Relaxed surfaces of BIr12Zn12 (Cm)

Miller indices refer to the conventional cell with roughly a = 9.8 Å, b = 8.4 Å, c = 18.3 Å, beta = 113.6°. A slab's termination, or an adsorbate's site, needn't be the most stable one. Unless it was free, the lattice is the bulk crystal's, which may come from another functional.

A (100) slab (4 B, 48 Ir and 48 Zn atoms), relaxed in RPBE with the first 49 atoms held:
100
Lattice="8.5137 0 0 0 18.512 0 0 0 22.7777" pbc="T T F"
Ir 0 6.783 9.605
Ir 2.823 6.401 9.698
Ir 5.691 6.401 9.698
Ir 0 1.822 9.79
Ir 2.836 1.842 9.805
Ir 5.677 1.842 9.805
Zn 4.257 4.02 9.838
Ir 2.78 15.67 9.85
Ir 5.734 15.67 9.85
Zn 4.257 18.133 9.829
Zn 1.402 4.077 9.93
Zn 7.112 4.077 9.93
Ir 2.87 11.019 9.948
Ir 5.643 11.019 9.948
Ir 0 15.584 9.924
Ir 0 10.941 10
Zn 1.388 17.952 9.999
Zn 7.126 17.952 9.999
Zn 4.257 8.603 10.099
Zn 1.415 13.244 10.081
Zn 7.098 13.244 10.081
Zn 4.257 13.315 10.069
Zn 1.686 8.673 10.31
Zn 6.828 8.673 10.31
B 4.257 16.455 11.058
Zn 4.257 5.674 11.72
Zn 1.423 1.179 12.041
Zn 7.09 1.179 12.041
Zn 1.379 5.787 11.964
Zn 7.135 5.787 11.964
Zn 4.257 1.162 12.069
Zn 1.398 14.986 12.132
Zn 7.116 14.986 12.132
Ir 2.852 3.431 12.211
Ir 5.662 3.431 12.211
Ir 0 3.453 12.185
Zn 4.257 10.293 12.225
Ir 0 17.353 12.228
Zn 1.418 10.381 12.257
Zn 7.096 10.381 12.257
Ir 0 12.612 12.308
Ir 2.864 12.567 12.323
Ir 5.65 12.567 12.323
Zn 4.257 14.814 12.337
Ir 2.785 17.27 12.266
Ir 5.728 17.27 12.266
Ir 0 8.017 12.396
Ir 2.823 7.925 12.487
Ir 5.69 7.925 12.487
Zn 0 7.602 6.907
Zn 0 3.154 7.349
Zn 2.804 3.169 7.32
Zn 5.709 3.169 7.32
Zn 2.868 7.754 7.3
Zn 5.646 7.754 7.3
Zn 2.834 17.037 7.397
Zn 5.68 17.037 7.397
Zn 2.859 12.372 7.503
Zn 5.654 12.372 7.503
Zn 0 16.993 7.474
Zn 0 12.276 7.594
Ir 4.257 0.886 7.714
Ir 1.393 5.425 7.724
Ir 4.257 5.417 7.696
Ir 7.12 5.425 7.724
Ir 1.422 0.78 7.807
Ir 7.091 0.78 7.807
Ir 4.257 14.67 7.832
Ir 4.257 10.028 7.913
Ir 1.428 14.587 7.859
Ir 7.086 14.587 7.859
Ir 1.486 9.907 7.959
Ir 7.028 9.907 7.959
B 0 8.751 8.831
B 4.257 6.829 13.677
Ir 4.257 4.829 14.107
Ir 1.405 4.378 14.215
Ir 7.109 4.378 14.215
Ir 1.43 18.307 14.281
Ir 4.257 18.326 14.282
Ir 7.084 18.307 14.281
Ir 1.356 9.008 14.437
Ir 7.157 9.008 14.437
Ir 1.545 13.698 14.4
Ir 6.969 13.698 14.4
Ir 4.257 8.897 14.515
Ir 4.257 13.553 14.459
Zn 2.822 2.057 14.589
Zn 5.692 2.057 14.589
Zn 0 2.057 14.651
Zn 0 16.014 14.654
Zn 0 6.584 14.76
Zn 2.859 11.195 14.814
Zn 5.654 11.195 14.814
Zn 0 11.302 14.756
Zn 2.88 15.982 14.757
Zn 5.634 15.982 14.757
Zn 2.54 6.657 15.099
Zn 5.974 6.657 15.099
B 0 13.775 15.594

A (100) slab (4 B, 48 Ir and 48 Zn atoms), relaxed in RPBE with the first 50 atoms held:
100
Lattice="8.5137 0 0 0 18.512 0 0 0 22.7777" pbc="T T F"
B 0 13.775 5.934
Zn 2.54 6.657 6.428
Zn 5.974 6.657 6.428
Zn 2.859 11.195 6.714
Zn 5.654 11.195 6.714
Zn 0 6.584 6.767
Zn 0 11.302 6.772
Zn 2.88 15.982 6.771
Zn 5.634 15.982 6.771
Zn 0 2.057 6.877
Zn 2.822 2.057 6.939
Zn 5.692 2.057 6.939
Zn 0 16.014 6.874
Ir 4.257 8.897 7.013
Ir 1.356 9.008 7.091
Ir 7.157 9.008 7.091
Ir 4.257 13.553 7.068
Ir 1.545 13.698 7.128
Ir 6.969 13.698 7.128
Ir 1.43 18.307 7.246
Ir 4.257 18.326 7.246
Ir 7.084 18.307 7.246
Ir 1.405 4.378 7.313
Ir 7.109 4.378 7.313
Ir 4.257 4.829 7.421
B 4.257 6.829 7.85
Ir 2.823 7.925 9.041
Ir 5.69 7.925 9.041
Ir 0 8.017 9.131
Ir 0 12.612 9.219
Ir 2.864 12.567 9.205
Ir 5.65 12.567 9.205
Zn 4.257 14.814 9.191
Ir 2.852 3.431 9.317
Ir 5.662 3.431 9.317
Ir 0 3.453 9.343
Zn 4.257 10.293 9.302
Zn 1.418 10.381 9.27
Zn 7.096 10.381 9.27
Ir 2.785 17.27 9.262
Ir 5.728 17.27 9.262
Ir 0 17.353 9.3
Zn 1.398 14.986 9.395
Zn 7.116 14.986 9.395
Zn 1.423 1.179 9.487
Zn 4.257 1.162 9.459
Zn 7.09 1.179 9.487
Zn 1.379 5.787 9.564
Zn 7.135 5.787 9.564
Zn 4.257 5.674 9.808
B 4.257 16.422 10.46
Zn 1.593 8.561 11.246
Zn 6.921 8.561 11.246
Zn 4.257 8.463 11.347
Zn 1.416 13.132 11.436
Zn 7.097 13.132 11.436
Zn 4.257 13.168 11.438
Ir 0 10.885 11.548
Zn 1.374 17.818 11.535
Zn 7.14 17.818 11.535
Zn 1.415 3.931 11.573
Zn 4.257 3.862 11.631
Zn 7.099 3.931 11.573
Ir 2.849 10.906 11.594
Ir 5.665 10.906 11.594
Ir 0 15.518 11.709
Ir 2.787 15.582 11.671
Ir 5.727 15.582 11.671
Zn 4.257 18.018 11.734
Ir 0 1.699 11.779
Ir 2.819 1.702 11.801
Ir 5.695 1.702 11.801
Ir 2.809 6.29 11.843
Ir 5.705 6.29 11.843
Ir 0 6.624 12.028
B 0 8.548 12.858
Ir 1.481 9.794 13.574
Ir 7.033 9.794 13.574
Ir 4.257 9.893 13.585
Ir 1.463 14.474 13.676
Ir 4.257 14.541 13.675
Ir 7.05 14.474 13.676
Ir 1.405 0.634 13.762
Ir 7.108 0.634 13.762
Ir 1.433 5.262 13.83
Ir 4.257 5.26 13.806
Ir 7.08 5.262 13.83
Ir 4.257 0.732 13.866
Zn 0 12.189 13.941
Zn 2.869 12.247 14.024
Zn 5.645 12.247 14.024
Zn 0 16.852 14.117
Zn 0 3.027 14.194
Zn 2.814 3.017 14.241
Zn 5.699 3.017 14.241
Zn 2.872 7.631 14.209
Zn 5.642 7.631 14.209
Zn 2.834 16.902 14.159
Zn 5.679 16.902 14.159
Zn 0 7.337 14.73

A (100) slab with Cl added as an adsorbate (4 B, 1 Cl, 48 Ir and 48 Zn atoms), relaxed in RPBE with the first 50 atoms held:
101
Lattice="8.5137 0 0 0 18.512 0 0 0 22.7777" pbc="T T F"
Zn 0 7.602 5.657
Zn 0 3.154 6.099
Zn 2.804 3.169 6.07
Zn 5.709 3.169 6.07
Zn 2.868 7.754 6.05
Zn 5.646 7.754 6.05
Zn 2.834 17.037 6.147
Zn 5.68 17.037 6.147
Zn 0 16.993 6.224
Zn 0 12.276 6.344
Zn 2.859 12.372 6.253
Zn 5.654 12.372 6.253
Ir 4.257 5.417 6.446
Ir 4.257 0.886 6.464
Ir 1.393 5.425 6.474
Ir 7.12 5.425 6.474
Ir 1.422 0.78 6.557
Ir 7.091 0.78 6.557
Ir 1.428 14.587 6.609
Ir 7.086 14.587 6.609
Ir 4.257 14.67 6.582
Ir 1.486 9.907 6.709
Ir 7.028 9.907 6.709
Ir 4.257 10.028 6.663
B 0 8.751 7.581
Ir 2.823 6.401 8.448
Ir 5.691 6.401 8.448
Ir 0 6.783 8.355
Ir 0 1.822 8.54
Ir 2.836 1.842 8.555
Ir 5.677 1.842 8.555
Zn 4.257 4.02 8.588
Ir 2.78 15.67 8.6
Ir 5.734 15.67 8.6
Zn 4.257 18.133 8.579
Zn 1.402 4.077 8.68
Zn 7.112 4.077 8.68
Ir 2.87 11.019 8.698
Ir 5.643 11.019 8.698
Ir 0 15.584 8.674
Zn 1.388 17.952 8.749
Zn 7.126 17.952 8.749
Zn 4.257 8.603 8.849
Ir 0 10.941 8.75
Zn 1.415 13.244 8.831
Zn 7.098 13.244 8.831
Zn 4.257 13.315 8.819
Zn 1.686 8.673 9.06
Zn 6.828 8.673 9.06
B 4.257 16.455 9.808
Zn 4.257 5.824 10.504
Zn 1.398 5.9 10.721
Zn 7.115 5.9 10.721
Zn 1.42 1.297 10.788
Zn 4.257 1.3 10.794
Zn 7.093 1.297 10.788
Zn 1.39 15.094 10.884
Zn 7.124 15.094 10.884
Ir 2.856 3.548 11.001
Ir 5.657 3.548 11.001
Ir 0 3.554 10.966
Zn 4.257 10.417 10.987
Zn 1.429 10.507 10.969
Zn 7.085 10.507 10.969
Ir 2.788 17.337 11.002
Ir 5.725 17.337 11.002
Ir 0 8.123 11.144
Ir 0 12.739 11.096
Ir 0 17.403 11.055
Ir 2.848 12.683 11.168
Ir 5.666 12.683 11.168
Zn 4.257 14.922 11.174
Ir 2.834 8.031 11.252
Ir 5.679 8.031 11.252
B 4.257 6.949 12.469
Ir 4.257 4.945 12.884
Ir 1.398 4.499 12.984
Ir 7.116 4.499 12.984
Ir 1.472 18.402 13.027
Ir 4.257 18.427 13
Ir 7.042 18.402 13.027
Ir 1.358 9.123 13.175
Ir 7.155 9.123 13.175
Ir 1.38 13.774 13.161
Ir 7.133 13.774 13.161
Zn 2.819 2.157 13.331
Zn 5.694 2.157 13.331
Ir 4.257 9.017 13.278
Ir 4.257 13.678 13.275
Zn 0 2.137 13.391
Zn 0 16.126 13.435
Zn 0 6.708 13.504
Zn 0 11.37 13.509
Zn 2.864 16.016 13.523
Zn 5.65 16.016 13.523
Zn 2.851 11.327 13.581
Zn 5.663 11.327 13.581
Zn 2.533 6.776 13.873
Zn 5.981 6.776 13.873
B 0 13.898 14.714
Cl 0 13.813 16.471

A (100) slab with Cl added as an adsorbate (4 B, 1 Cl, 48 Ir and 48 Zn atoms), relaxed in RPBE with the first 50 atoms held:
101
Lattice="8.5137 0 0 0 18.512 0 0 0 22.7777" pbc="T T F"
Zn 0 7.602 5.657
Zn 0 3.154 6.099
Zn 2.804 3.169 6.07
Zn 5.709 3.169 6.07
Zn 2.868 7.754 6.05
Zn 5.646 7.754 6.05
Zn 2.834 17.037 6.147
Zn 5.68 17.037 6.147
Zn 0 16.993 6.224
Zn 0 12.276 6.344
Zn 2.859 12.372 6.253
Zn 5.654 12.372 6.253
Ir 4.257 5.417 6.446
Ir 4.257 0.886 6.464
Ir 1.393 5.425 6.474
Ir 7.12 5.425 6.474
Ir 1.422 0.78 6.557
Ir 7.091 0.78 6.557
Ir 1.428 14.587 6.609
Ir 7.086 14.587 6.609
Ir 4.257 14.67 6.582
Ir 1.486 9.907 6.709
Ir 7.028 9.907 6.709
Ir 4.257 10.028 6.663
B 0 8.751 7.581
Ir 2.823 6.401 8.448
Ir 5.691 6.401 8.448
Ir 0 6.783 8.355
Ir 0 1.822 8.54
Ir 2.836 1.842 8.555
Ir 5.677 1.842 8.555
Zn 4.257 4.02 8.588
Ir 2.78 15.67 8.6
Ir 5.734 15.67 8.6
Zn 4.257 18.133 8.579
Zn 1.402 4.077 8.68
Zn 7.112 4.077 8.68
Ir 2.87 11.019 8.698
Ir 5.643 11.019 8.698
Ir 0 15.584 8.674
Zn 1.388 17.952 8.749
Zn 7.126 17.952 8.749
Zn 4.257 8.603 8.849
Ir 0 10.941 8.75
Zn 1.415 13.244 8.831
Zn 7.098 13.244 8.831
Zn 4.257 13.315 8.819
Zn 1.686 8.673 9.06
Zn 6.828 8.673 9.06
B 4.257 16.455 9.808
Zn 4.254 5.79 10.498
Zn 1.394 5.87 10.713
Zn 7.106 5.873 10.723
Zn 1.421 1.324 10.761
Zn 4.26 1.307 10.778
Zn 7.081 1.315 10.766
Zn 1.392 15.133 10.852
Zn 7.111 15.123 10.881
Ir 2.849 3.544 10.983
Ir 5.659 3.543 10.985
Ir 8.508 3.564 10.957
Zn 4.251 10.378 10.985
Zn 1.382 10.484 11.033
Zn 7.121 10.48 11.026
Ir 2.822 17.384 10.997
Ir 5.696 17.369 11.024
Ir 8.507 17.453 11.001
Ir 8.507 8.072 11.134
Ir 2.843 12.64 11.135
Ir 5.677 12.659 11.128
Ir 2.835 7.989 11.213
Ir 5.657 7.996 11.214
Ir 8.494 12.756 11.231
Zn 4.246 15.01 11.41
B 4.25 6.871 12.456
Ir 4.254 4.877 12.889
Ir 1.403 0.005 12.978
Ir 4.185 0.001 13.025
Ir 7.196 0.006 13.007
Ir 1.394 4.477 12.989
Ir 7.109 4.474 12.992
Ir 1.653 13.956 13.099
Ir 1.378 8.885 13.206
Ir 7.124 8.885 13.202
Ir 6.904 13.882 13.153
Ir 4.227 8.84 13.3
Ir 4.245 13.323 13.253
Zn 2.825 2.236 13.391
Zn 5.69 2.174 13.363
Zn 0.041 16.123 13.353
Zn 0.005 2.244 13.503
Zn 5.679 11.063 13.528
B 0.067 12.785 13.45
Zn 8.505 6.617 13.641
Zn 2.772 11.114 13.585
Zn 2.751 16.31 13.587
Zn 5.745 16.476 13.576
Zn 2.578 6.65 13.988
Zn 5.919 6.658 13.984
Zn 8.492 10.805 14.174
Cl 5.493 14.347 15.181

A (100) slab with OH added as an adsorbate (4 B, 1 H, 48 Ir, 1 O and 48 Zn atoms), relaxed in RPBE with the first 50 atoms held:
102
Lattice="8.5137 0 0 0 18.512 0 0 0 22.7777" pbc="T T F"
Zn 0 7.602 5.657
Zn 0 3.154 6.099
Zn 2.804 3.169 6.07
Zn 5.709 3.169 6.07
Zn 2.868 7.754 6.05
Zn 5.646 7.754 6.05
Zn 2.834 17.037 6.147
Zn 5.68 17.037 6.147
Zn 0 16.993 6.224
Zn 0 12.276 6.344
Zn 2.859 12.372 6.253
Zn 5.654 12.372 6.253
Ir 4.257 5.417 6.446
Ir 4.257 0.886 6.464
Ir 1.393 5.425 6.474
Ir 7.12 5.425 6.474
Ir 1.422 0.78 6.557
Ir 7.091 0.78 6.557
Ir 1.428 14.587 6.609
Ir 7.086 14.587 6.609
Ir 4.257 14.67 6.582
Ir 1.486 9.907 6.709
Ir 7.028 9.907 6.709
Ir 4.257 10.028 6.663
B 0 8.751 7.581
Ir 2.823 6.401 8.448
Ir 5.691 6.401 8.448
Ir 0 6.783 8.355
Ir 0 1.822 8.54
Ir 2.836 1.842 8.555
Ir 5.677 1.842 8.555
Zn 4.257 4.02 8.588
Ir 2.78 15.67 8.6
Ir 5.734 15.67 8.6
Zn 4.257 18.133 8.579
Zn 1.402 4.077 8.68
Zn 7.112 4.077 8.68
Ir 2.87 11.019 8.698
Ir 5.643 11.019 8.698
Ir 0 15.584 8.674
Zn 1.388 17.952 8.749
Zn 7.126 17.952 8.749
Zn 4.257 8.603 8.849
Ir 0 10.941 8.75
Zn 1.415 13.244 8.831
Zn 7.098 13.244 8.831
Zn 4.257 13.315 8.819
Zn 1.686 8.673 9.06
Zn 6.828 8.673 9.06
B 4.257 16.455 9.808
Zn 4.257 5.822 10.505
Zn 1.398 5.899 10.721
Zn 7.115 5.9 10.721
Zn 1.42 1.295 10.788
Zn 4.257 1.297 10.795
Zn 7.094 1.295 10.788
Zn 1.39 15.092 10.885
Zn 7.124 15.092 10.887
Ir 2.857 3.545 11.001
Ir 5.657 3.545 11.002
Ir 0 3.552 10.965
Zn 4.257 10.418 10.988
Zn 1.43 10.507 10.968
Zn 7.084 10.505 10.969
Ir 2.788 17.334 11.004
Ir 5.725 17.335 11.003
Ir 0 8.122 11.143
Ir 8.513 12.738 11.093
Ir 0 17.404 11.051
Ir 2.848 12.686 11.169
Ir 5.666 12.684 11.172
Zn 4.258 14.924 11.178
Ir 2.835 8.03 11.251
Ir 5.679 8.03 11.252
B 4.257 6.947 12.47
Ir 4.256 4.942 12.885
Ir 1.399 4.496 12.983
Ir 7.115 4.497 12.982
Ir 1.473 18.399 13.027
Ir 4.256 18.419 13.002
Ir 7.042 18.4 13.027
Ir 1.359 9.121 13.175
Ir 7.156 9.12 13.176
Ir 1.373 13.765 13.159
Ir 7.136 13.77 13.161
Zn 2.82 2.155 13.33
Zn 5.694 2.153 13.33
Ir 4.254 9.014 13.278
Ir 4.257 13.67 13.277
Zn 0 2.134 13.39
Zn 0 16.122 13.42
Zn 0 6.706 13.504
Zn -0.001 11.368 13.501
Zn 2.856 16.003 13.531
Zn 5.653 16.009 13.525
Zn 2.846 11.328 13.587
Zn 5.666 11.325 13.579
Zn 2.534 6.773 13.874
Zn 5.981 6.774 13.872
B 0.02 13.896 14.752
O 0.037 13.861 16.111
H 7.663 13.846 16.509

A (100) slab (4 B, 48 Ir and 48 Zn atoms), relaxed in RPBE with the first 50 atoms held:
100
Lattice="8.5137 0 0 0 18.512 0 0 0 22.7777" pbc="T T F"
Zn 0 7.602 5.657
Zn 0 3.154 6.099
Zn 2.804 3.169 6.07
Zn 5.709 3.169 6.07
Zn 2.868 7.754 6.05
Zn 5.646 7.754 6.05
Zn 2.834 17.037 6.147
Zn 5.68 17.037 6.147
Zn 0 16.993 6.224
Zn 0 12.276 6.344
Zn 2.859 12.372 6.253
Zn 5.654 12.372 6.253
Ir 4.257 5.417 6.446
Ir 4.257 0.886 6.464
Ir 1.393 5.425 6.474
Ir 7.12 5.425 6.474
Ir 1.422 0.78 6.557
Ir 7.091 0.78 6.557
Ir 1.428 14.587 6.609
Ir 7.086 14.587 6.609
Ir 4.257 14.67 6.582
Ir 1.486 9.907 6.709
Ir 7.028 9.907 6.709
Ir 4.257 10.028 6.663
B 0 8.751 7.581
Ir 2.823 6.401 8.448
Ir 5.691 6.401 8.448
Ir 0 6.783 8.355
Ir 0 1.822 8.54
Ir 2.836 1.842 8.555
Ir 5.677 1.842 8.555
Zn 4.257 4.02 8.588
Ir 2.78 15.67 8.6
Ir 5.734 15.67 8.6
Zn 4.257 18.133 8.579
Zn 1.402 4.077 8.68
Zn 7.112 4.077 8.68
Ir 2.87 11.019 8.698
Ir 5.643 11.019 8.698
Ir 0 15.584 8.674
Zn 1.388 17.952 8.749
Zn 7.126 17.952 8.749
Zn 4.257 8.603 8.849
Ir 0 10.941 8.75
Zn 1.415 13.244 8.831
Zn 7.098 13.244 8.831
Zn 4.257 13.315 8.819
Zn 1.686 8.673 9.06
Zn 6.828 8.673 9.06
B 4.257 16.455 9.808
Zn 4.257 5.827 10.505
Zn 1.398 5.904 10.719
Zn 7.115 5.904 10.719
Zn 1.419 1.301 10.787
Zn 4.257 1.302 10.79
Zn 7.094 1.301 10.787
Zn 1.384 15.089 10.898
Zn 7.129 15.089 10.898
Ir 2.855 3.549 11.002
Ir 5.659 3.549 11.002
Ir 0 3.56 10.967
Zn 4.257 10.416 10.992
Zn 1.419 10.515 10.972
Zn 7.095 10.515 10.972
Ir 2.79 17.345 10.999
Ir 5.723 17.346 10.999
Ir 0 8.128 11.144
Ir 0 12.744 11.121
Ir 2.844 12.681 11.128
Ir 5.67 12.681 11.127
Ir 0 17.405 11.052
Zn 4.257 14.923 11.169
Ir 2.832 8.036 11.255
Ir 5.682 8.036 11.255
B 4.257 6.95 12.469
Ir 4.257 4.945 12.885
Ir 1.399 4.502 12.985
Ir 7.115 4.502 12.985
Ir 1.459 18.406 13.026
Ir 4.257 18.435 13.005
Ir 7.055 18.406 13.026
Ir 1.349 9.13 13.178
Ir 7.164 9.13 13.178
Ir 1.559 13.818 13.199
Ir 6.954 13.818 13.199
Zn 2.818 2.16 13.336
Zn 5.696 2.16 13.336
Ir 4.257 9.009 13.286
Ir 4.257 13.645 13.255
Zn 0 2.143 13.394
Zn 0 6.71 13.501
Zn 0 11.418 13.52
Zn 0 16.121 13.451
Zn 2.884 16.099 13.534
Zn 5.63 16.099 13.534
Zn 2.856 11.295 13.581
Zn 5.658 11.295 13.581
Zn 2.53 6.782 13.87
Zn 5.983 6.782 13.87
B 0 13.873 14.37
